Relaxed structures: amorphous Ni72Si23Co5

A learned potential made each cell by melting and quenching, and DFT then relaxed it at 0 K.

A cell of the glass, with its volume free (Co4Ni71Si23), relaxed in r2SCAN:
98
Lattice="10.1964 0 0 0 10.1964 0 0 0 10.1964" pbc="T T T"
Si 2.476 2.938 0.043
Ni 4.159 7.327 0.004
Si 3.522 9.591 0.015
Si 9.9 9.474 0.076
Ni 3.851 4.837 0.244
Ni 1.878 6.279 0.452
Ni 8.295 6.26 0.565
Ni 5.977 5.669 0.737
Ni 9.363 1.379 0.834
Si 6.495 7.888 1.064
Ni 7.838 9.627 1.073
Ni 10.175 7.521 1.201
Ni 0.087 4.77 1.413
Si 4.48 2.809 1.498
Ni 5.47 0.762 1.561
Ni 1.031 2.461 1.738
Ni 6.699 3.361 1.653
Co 3.095 0.794 1.848
Ni 2.174 8.559 1.778
Ni 4.552 8.796 1.925
Ni 2.566 4.259 2.013
Si 3.658 6.352 2.048
Si 0.85 0.217 2.171
Si 7.551 1.417 2.258
Si 7.423 5.359 2.52
Ni 8.943 3.211 2.718
Ni 8.163 7.702 2.718
Ni 5.002 4.569 2.823
Ni 1.473 6.355 2.922
Ni 5.744 6.958 2.953
Ni 9.04 10.179 3.124
Co 6.582 9.574 3.175
Ni 0.21 8.351 3.362
Ni 3.251 2.459 3.52
Si 0.927 3.957 3.502
Ni 9.39 5.675 3.559
Ni 5.753 1.996 3.665
Ni 4.357 0.022 3.846
Ni 3.536 7.687 3.853
Ni 0.497 1.618 4
Ni 2.054 9.898 4.023
Ni 3.031 5.029 4.225
Ni 7.167 4.069 4.356
Ni 8.108 1.587 4.557
Ni 7.323 6.656 4.778
Si 4.721 3.601 4.943
Si 1.643 7.717 4.949
Ni 5.091 5.814 4.976
Ni 5.513 8.305 4.982
Ni 7.943 9.05 4.99
Ni 9.546 3.459 5.1
Ni 1.018 5.441 5.296
Ni 1.908 2.962 5.4
Ni 10.132 9.927 5.439
Si 6.045 0.262 5.455
Ni 9.665 7.386 5.455
Si 8.78 5.332 5.765
Ni 3.974 1.548 5.914
Ni 3.454 9.251 5.892
Ni 6.331 2.424 6
Si 1.835 0.728 6.147
Ni 3.304 6.811 6.258
Ni 3.403 4.421 6.629
Co 10.114 1.939 6.725
Co 6.547 4.755 6.669
Ni 8.061 0.734 6.801
Si 5.745 6.923 6.788
Si 0.974 3.981 7.102
Ni 1.407 8.392 7.078
Si 9.049 8.777 7.093
Ni 6.688 8.889 7.13
Ni 8.054 6.695 7.324
Ni 0.493 6.19 7.512
Si 4.712 2.923 7.728
Ni 8.994 4.245 7.739
Ni 5.622 0.752 7.783
Ni 2.445 2.365 7.905
Ni 4.415 8.356 8
Ni 2.959 0.028 8.052
Ni 0.3 0.051 8.126
Ni 7.139 2.826 8.082
Ni 4.735 5.583 8.342
Si 2.686 6.868 8.419
Si 8.908 1.702 8.778
Ni 2.165 4.738 8.803
Ni 8.021 9.744 8.925
Si 7.147 5.149 8.954
Ni 9.462 7.659 9.036
Ni 6.546 7.341 9.083
Ni 0.418 3.052 9.325
Si 10.071 5.434 9.523
Ni 1.666 8.513 9.557
Ni 4.196 1.532 9.701
Ni 5.628 3.561 9.672
Ni 5.722 9.522 9.791
Ni 1.553 0.773 10.103
Ni 6.982 1.491 10.073
Ni 8.428 3.683 10.189

A cell of the glass, with its volume free (Co6Ni73Si23), relaxed in r2SCAN:
102
Lattice="10.3379 0 0 0 10.3379 0 0 0 10.3379" pbc="T T T"
Ni 9.763 4.808 0.009
Ni 0.83 6.747 0.029
Ni 1.959 4.492 0.064
Si 7.907 6.027 0.073
Si 0.663 9.032 0.288
Ni 2.888 8.116 0.371
Ni 9.361 2.573 0.549
Si 7.82 0.969 0.697
Ni 6.989 7.927 0.784
Si 1.819 2.463 0.949
Ni 6.111 5.126 1.115
Ni 8.885 9.427 1.124
Ni 3.629 1.115 1.219
Ni 0.419 0.729 1.403
Ni 4.489 3.424 1.416
Si 5.005 7.164 1.352
Ni 4.933 9.397 1.403
Si 2.524 6.134 1.61
Ni 9.119 7.055 1.629
Ni 7.185 2.785 1.793
Ni 2.301 9.754 2.037
Ni 0.512 5.264 2.08
Si 5.525 1.309 2.245
Ni 8.523 4.648 2.193
Co 0.9 7.867 2.374
Ni 0.155 2.882 2.592
Ni 2.482 4.023 2.639
Ni 8.814 1.043 2.827
Ni 6.923 9.744 2.78
Ni 4.425 5.64 2.871
Co 6.993 6.434 2.872
Ni 3.383 7.856 2.861
Ni 2.104 1.538 3.06
Si 9.056 8.972 3.25
Co 6.096 4.024 3.461
Si 9.646 6.285 3.685
Ni 0.543 10.189 3.659
Ni 4.25 10.211 3.682
Ni 4.238 2.407 3.843
Ni 5.5 7.962 3.803
Si 8.547 3.006 3.994
Ni 1.813 6.238 4.007
Co 6.713 1.626 4.105
Ni 0.197 4.331 4.474
Si 2.243 8.926 4.487
Si 2.053 3.111 4.687
Ni 8.025 5.085 4.674
Ni 7.862 7.734 4.705
Ni 3.79 4.572 4.81
Ni 0.098 8.024 4.778
Ni 10.309 1.83 4.87
Si 6.317 9.758 5.014
Ni 5.831 5.745 5.207
Ni 3.75 6.923 5.201
Ni 8.562 10.24 5.236
Ni 2.467 0.876 5.407
Co 4.94 1.113 5.727
Si 5.619 3.392 5.676
Ni 3.927 9.247 6.049
Ni 0.544 9.939 6.047
Ni 9.955 6.007 6.071
Ni 5.95 7.914 6.235
Ni 7.393 1.86 6.337
Ni 9.115 3.671 6.321
Ni 2.031 5.218 6.275
Ni 1.829 7.704 6.472
Ni 3.46 2.824 6.555
Si 7.545 6.343 6.581
Ni 1.059 2.971 6.706
Ni 9.113 8.184 6.83
Ni 9.641 1.373 7.241
Ni 6.983 4.186 7.318
Ni 4.505 4.95 7.34
Ni 6.154 10.156 7.378
Si 4.241 7.233 7.476
Si 1.528 0.881 7.638
Co 3.756 0.669 7.671
Ni 5.48 2.32 7.856
Si 8.39 9.924 7.952
Si 0.328 7.001 8.057
Si 2.605 4.074 8.242
Ni 0.522 4.788 8.214
Ni 8.68 5.734 8.32
Ni 7.118 7.975 8.288
Ni 0.505 9.24 8.298
Ni 2.938 8.882 8.354
Si 9.163 3.282 8.543
Ni 2.474 6.365 8.55
Ni 7.615 1.619 8.733
Ni 6.161 5.917 8.891
Ni 0.904 2.497 9.171
Ni 3.458 2.403 9.447
Si 5.207 3.908 9.51
Ni 5.029 8.059 9.512
Ni 9.687 0.533 9.595
Ni 9.125 7.976 9.565
Si 4.387 10.253 9.695
Ni 2.034 0.333 9.834
Ni 6.766 9.841 9.752
Ni 7.435 3.816 9.888
Ni 4.048 5.766 10.184
Ni 5.731 1.732 10.309

A cell of the glass, with its volume free (Co4Ni71Si23), relaxed in r2SCAN:
98
Lattice="10.1992 0 0 0 10.1992 0 0 0 10.1992" pbc="T T T"
Ni 4.295 2.892 0.079
Ni 6.706 3.488 0.217
Ni 1.896 4.259 0.344
Ni 7.096 5.956 0.545
Ni 6.738 8.284 0.689
Ni 9.057 4.335 0.795
Ni 9.059 7.807 0.779
Ni 0.238 2.404 1.035
Ni 4.846 6.938 0.993
Si 0.313 6.003 1.114
Si 2.975 8.551 1.309
Ni 3.836 0.735 1.355
Ni 6.77 0.291 1.509
Ni 2.56 6.274 1.482
Ni 1.431 0.211 1.579
Si 9.279 0.24 1.616
Si 5.573 2.259 1.821
Ni 8.07 2.263 1.822
Co 4.974 4.615 1.792
Ni 2.539 2.687 2.048
Si 7.245 4.442 2.267
Ni 0.849 7.962 2.26
Ni 5.04 8.94 2.295
Ni 0.804 4.426 2.594
Ni 8.788 6.087 2.641
Si 6.41 6.961 2.69
Ni 7.986 8.571 2.911
Si 3.061 4.759 3.047
Ni 0.379 1.819 3.292
Ni 4.117 6.859 3.355
Ni 5.447 0.733 3.5
Ni 2.73 9.124 3.507
Ni 0.082 9.678 3.533
Ni 8.07 0.736 3.65
Si 3.111 1.181 3.587
Ni 8.996 3.628 3.56
Ni 6.728 2.89 3.797
Ni 4.384 3.102 3.842
Ni 1.705 6.493 3.864
Ni 5.818 5.191 4.071
Si 9.714 7.496 4.169
Ni 2.011 3.271 4.404
Ni 5.703 8.326 4.526
Ni 7.652 6.716 4.836
Ni 9.94 5.346 4.916
Ni 3.399 5.185 5.221
Si 9.713 0.761 5.258
Ni 1.729 0.887 5.279
Ni 4.123 10.132 5.338
Si 7.716 4.375 5.368
Co 1.107 8.602 5.387
Ni 8.633 9.046 5.433
Si 6.652 10.196 5.369
Ni 0.044 2.9 5.545
Ni 3.337 7.761 5.532
Ni 5.609 2 5.66
Ni 7.973 2.07 5.688
Si 5.282 6.611 5.974
Si 1.491 6.372 6.08
Ni 3.394 2.584 6.181
Ni 5.37 4.281 6.275
Ni 1.557 4.268 6.684
Ni 9.456 7.153 6.744
Ni 6.763 8.219 6.749
Si 2.6 9.949 7.008
Ni 9.277 4.491 7.102
Ni 7.166 5.814 7.092
Ni 0.265 9.975 7.171
Ni 5.545 0.348 7.312
Ni 8.025 0.312 7.503
Si 9.505 2.06 7.54
Ni 3.696 5.953 7.503
Ni 4.256 8.585 7.627
Ni 1.597 1.817 7.652
Ni 7.244 3.02 7.716
Ni 1.612 7.868 7.735
Si 5.055 2.583 7.868
Ni 3.057 3.649 8.39
Si 1.739 5.614 8.639
Ni 3.736 1.035 8.715
Ni 5.6 4.627 8.673
Si 9.787 8.553 8.738
Ni 7.894 7.393 8.809
Si 6.455 9.167 8.767
Ni 5.56 6.994 8.857
Ni 0.323 3.538 8.956
Si 7.99 4.77 8.98
Ni 9.832 6.047 9.111
Ni 0.183 0.729 9.43
Co 2.236 9.676 9.423
Ni 6.166 1.237 9.508
Ni 3.27 7.332 9.451
Co 8.503 2.122 9.678
Ni 8.287 9.867 9.88
Si 2.121 1.934 10.042
Si 3.935 5.221 9.993
Ni 4.66 9.302 10.038
Ni 1.118 7.725 10.14

A cell of the glass, with its volume free (Co6Ni73Si23), relaxed in r2SCAN:
102
Lattice="10.3226 0 0 0 10.3226 0 0 0 10.3226" pbc="T T T"
Ni 3.055 0.648 0.085
Ni 9.329 9.807 0.15
Ni 1.97 5.199 0.31
Ni 3.716 3.113 0.52
Ni 2.825 7.407 0.458
Si 7.431 0.845 0.724
Ni 9.221 5.629 0.711
Ni 0.239 7.681 0.836
Ni 6.763 8.874 0.77
Si 4.354 5.272 0.887
Ni 6.082 2.689 1.249
Si 4.313 9.136 1.163
Ni 8.581 3.26 1.356
Si 0.426 4.022 1.383
Ni 6.796 5.093 1.357
Ni 0.988 9.89 1.456
Si 9.754 1.298 1.643
Ni 1.674 1.891 1.675
Ni 5.338 7.12 1.661
Ni 5.704 0.368 2.187
Ni 8.25 7.31 2.164
Si 2.051 8.167 2.45
Co 3.027 0.067 2.531
Si 4.045 2.097 2.504
Ni 0.871 6.086 2.475
Ni 8.423 9.821 2.473
Ni 2.448 3.964 2.57
Ni 3.277 6.21 2.727
Ni 4.914 4.3 2.851
Ni 9.086 5.093 3.06
Si 6.41 8.629 3.074
Ni 10.23 8.393 3.205
Ni 8.23 1.788 3.27
Co 0.186 2.89 3.341
Si 7.221 3.864 3.299
Co 6.652 6.171 3.516
Ni 4.107 8.41 3.501
Ni 0.307 0.495 3.617
Ni 5.851 2.185 3.86
Ni 2.367 1.944 4.162
Ni 4.528 0.332 4.347
Ni 7.094 0.095 4.392
Co 1.033 4.758 4.542
Ni 1.747 7.306 4.522
Ni 8.08 8.141 4.494
Si 9.898 6.621 4.646
Ni 2.14 9.674 4.602
Si 3.426 4.266 4.658
Ni 4.461 6.373 4.816
Ni 5.829 4.381 5.173
Ni 8.218 5.022 5.327
Ni 5.712 8.659 5.35
Ni 9.246 0.987 5.493
Ni 7.556 2.673 5.473
Si 9.777 3.255 5.479
Ni 10.13 9.029 5.571
Si 6.565 6.623 5.724
Ni 4.262 2.439 5.798
Si 1.189 1.019 5.942
Ni 3.404 8.185 6.002
Ni 2.534 5.837 6.114
Ni 6.054 0.917 6.281
Ni 2.011 3.291 6.323
Ni 3.599 0.222 6.407
Ni 8.651 7.069 6.535
Ni 7.86 9.449 6.567
Ni 10.182 4.983 6.838
Ni 0.751 7.174 6.856
Ni 4.298 4.64 7.035
Ni 1.637 9.355 7.06
Si 6.021 3.096 7.169
Ni 4.98 7.029 7.328
Si 8.07 1.31 7.435
Ni 6.668 5.295 7.516
Ni 0.097 2.51 7.567
Co 8.317 3.592 7.65
Ni 5.501 9.475 7.656
Co 10.037 0.183 7.84
Ni 2.184 1.304 8.057
Si 7.052 7.842 8.076
Ni 4.599 1.582 8.238
Ni 1.8 4.986 8.168
Ni 2.697 7.46 8.205
Ni 9.495 8.345 8.363
Si 3.286 3.355 8.539
Si 3.441 9.662 8.545
Ni 8.679 6.053 8.655
Ni 7.56 9.983 8.941
Ni 3.911 5.763 9.125
Ni 6.794 2.078 9.178
Si 0.617 6.601 9.197
Ni 10.042 4.216 9.322
Ni 5.467 4.025 9.382
Ni 4.794 8.114 9.545
Ni 1.366 9.013 9.459
Ni 9.137 1.876 9.642
Ni 6.406 6.391 9.718
Si 0.813 0.822 9.841
Ni 1.509 2.906 9.793
Si 7.723 4.217 9.771
Ni 5.392 0.214 9.978
Si 8.422 7.665 10.268

A cell of the glass, with its volume free (Co4Ni71Si23), relaxed in r2SCAN:
98
Lattice="10.205 0 0 0 10.205 0 0 0 10.205" pbc="T T T"
Ni 6.737 2.519 0.114
Ni 5.233 4.487 0.063
Si 5.898 8.124 0.057
Ni 1.52 6.942 0.268
Ni 0.64 3.867 0.41
Co 3.564 8.426 0.461
Ni 2.929 0.953 0.615
Ni 1.175 9.363 0.606
Ni 9.347 5.771 0.819
Co 9.03 2.301 1
Ni 7.326 4.556 1.233
Si 7.13 0.727 1.335
Ni 3.047 3.369 1.331
Ni 9.165 9.973 1.436
Ni 3.547 5.871 1.63
Ni 7.881 7.801 1.555
Si 0.938 1.306 1.749
Ni 5.853 6.463 1.802
Ni 5.019 1.617 1.93
Si 10.186 7.711 1.913
Ni 5.797 9.161 2.026
Si 5.167 4.036 2.279
Ni 1.139 5.522 2.299
Si 3.647 9.825 2.338
Si 9.243 4.119 2.367
Ni 2.298 7.957 2.378
Ni 7.198 2.644 2.734
Ni 0.941 3.137 3.013
Ni 0.76 9.705 3.105
Ni 2.828 1.541 3.278
Ni 8.972 6.173 3.315
Ni 9.4 1.488 3.396
Ni 7.355 0.208 3.526
Ni 3.049 4.05 3.613
Ni 6.95 4.96 3.602
Si 6.838 7.654 3.587
Ni 4.511 7.935 3.742
Ni 8.907 8.607 3.728
Si 2.716 6.29 3.824
Ni 4.817 5.596 3.944
Ni 5.064 0.219 4.052
Ni 0.769 7.34 4.104
Ni 5.071 2.748 4.184
Ni 2.725 9.391 4.39
Ni 8.915 3.736 4.524
Ni 0.828 5.05 4.79
Si 7.379 2.083 4.916
Ni 1.141 0.873 5.028
Si 9.155 0.072 5.228
Si 1.749 3.052 5.225
Si 3.549 0.99 5.519
Ni 6.193 6.806 5.577
Ni 7.108 9.044 5.579
Si 7.659 5.173 5.717
Ni 8.87 7.083 5.675
Ni 3.315 5.223 5.796
Ni 2.773 7.526 5.788
Ni 0.501 8.759 5.825
Ni 5.592 4.292 5.919
Ni 4.736 9.042 6.084
Ni 5.671 1.515 6.246
Ni 9.826 2.345 6.18
Ni 3.73 2.978 6.445
Si 0.816 6.555 6.604
Ni 9.53 4.822 6.804
Co 2.402 9.685 6.77
Ni 7.881 0.829 6.893
Ni 7.662 3.241 6.915
Si 4.555 6.726 7.103
Ni 1.82 1.829 7.226
Ni 1.69 4.319 7.212
Ni 0.1 0.339 7.369
Ni 8.674 8.761 7.488
Si 6.027 10.066 7.798
Ni 6.485 5.3 7.85
Ni 6.434 7.828 7.924
Si 8.484 6.548 7.999
Ni 4.031 1.075 8.073
Ni 4.078 4.617 8.091
Ni 2.54 6.574 8.128
Ni 5.73 2.957 8.184
Ni 0.93 8.327 8.284
Si 0.087 3.223 8.368
Ni 4.078 8.715 8.379
Ni 0.295 5.689 8.847
Ni 8.587 1.8 8.861
Si 2.271 10.092 8.948
Ni 2.51 2.994 9.129
Co 8.292 4.235 9.194
Si 9.633 9.894 9.336
Ni 4.613 6.558 9.451
Ni 7.464 9.633 9.613
Ni 0.728 1.463 9.7
Ni 9.325 7.772 9.796
Si 2.643 5.089 9.911
Ni 7.199 6.34 9.905
Si 4.487 2.372 9.972
Ni 5.22 0.177 10.064

A cell of the glass, with its volume free (Co6Ni73Si23), relaxed in r2SCAN:
102
Lattice="10.3464 0 0 0 10.3464 0 0 0 10.3464" pbc="T T T"
Si 9.866 1.994 0.005
Si 9.048 6.713 0.257
Ni 6.707 7.197 0.447
Ni 7.545 4.855 0.463
Ni 5.047 5.509 0.52
Ni 5.16 1.244 0.72
Si 2.908 1.416 0.726
Ni 3.685 3.551 0.695
Ni 0.175 8.554 0.848
Si 4.523 7.751 0.854
Ni 7.729 2.41 0.974
Si 5.812 3.463 1.244
Ni 9.239 0.335 1.349
Ni 0.776 6.216 1.259
Ni 3.33 9.621 1.441
Ni 1.59 3.98 1.639
Ni 6.902 10.224 1.796
Ni 3.088 5.968 1.872
Co 8.294 8.106 1.954
Ni 1.112 1.453 2.071
Ni 9.708 3.109 2.078
Si 1.938 7.954 2.228
Ni 9.09 5.577 2.274
Si 6.519 6.05 2.402
Ni 3.379 2.206 2.831
Ni 7.408 3.953 2.911
Ni 4.769 4.549 2.928
Si 0.378 9.858 2.853
Si 4.792 0.04 2.955
Si 8.123 1.54 3.035
Ni 5.865 2.087 3.018
Ni 4.042 7.91 3.176
Ni 10.208 7.615 3.315
Co 6.383 8.358 3.304
Ni 1.127 5.374 3.552
Si 1.35 3.035 3.696
Ni 8.655 9.574 3.746
Ni 2.536 10.07 3.676
Ni 8.02 6.8 4.08
Ni 10.044 1.508 4.218
Ni 9.467 3.998 4.221
Ni 6.639 0.241 4.307
Si 3.425 5.828 4.252
Ni 1.914 7.629 4.471
Co 5.614 6.457 4.635
Ni 4.377 1.351 4.877
Co 5.518 3.546 4.912
Ni 3.148 3.566 5.016
Si 7.479 4.783 5.002
Ni 7.724 2.385 5.141
Ni 4.73 9.293 5.106
Ni 0.44 9.719 5.16
Ni 10.026 5.965 5.449
Ni 2.014 1.395 5.514
Si 9.257 8.108 5.498
Ni 6.96 8.546 5.808
Ni 0.718 3.445 5.857
Ni 1.977 5.486 5.919
Si 2.529 9.422 5.885
Ni 8.548 0.062 6.039
Ni 3.63 7.346 6.119
Ni 6.153 0.734 6.506
Si 10.234 1.398 6.515
Ni 7.816 6.366 6.52
Ni 8.943 4.123 6.69
Ni 4.346 5.077 6.705
Ni 0.942 7.677 6.721
Ni 4.627 2.673 6.94
Si 5.684 6.904 6.921
Co 6.614 3.849 6.957
Ni 3.777 0.507 7.083
Co 2.393 3.462 7.525
Ni 7.92 1.917 7.596
Ni 5.205 9.052 7.633
Ni 9.177 8.244 7.738
Ni 0.569 5.038 7.806
Si 2.479 6.363 7.937
Si 7.476 9.787 7.942
Ni 1.627 0.82 7.972
Ni 2.76 8.684 7.996
Ni 10.241 2.786 8.249
Ni 7.017 7.652 8.517
Ni 9.58 0.37 8.579
Ni 8.752 5.847 8.581
Si 5.465 0.852 8.688
Ni 6.284 5.38 8.659
Si 0.71 9.046 8.788
Si 8.196 3.706 8.944
Si 4.239 4.375 8.894
Ni 4.431 7.006 8.941
Ni 3.66 2.125 9.032
Ni 0.489 6.886 9.216
Ni 6.08 2.964 9.348
Ni 3.605 10.115 9.516
Ni 7.456 0.79 9.769
Ni 1.574 2.836 9.875
Ni 2.303 5.207 9.859
Ni 8.384 8.97 10.059
Ni 5.848 9.301 10.069
Ni 1.119 0.275 10.312
Ni 10.019 4.413 10.281
Ni 2.423 7.826 10.291
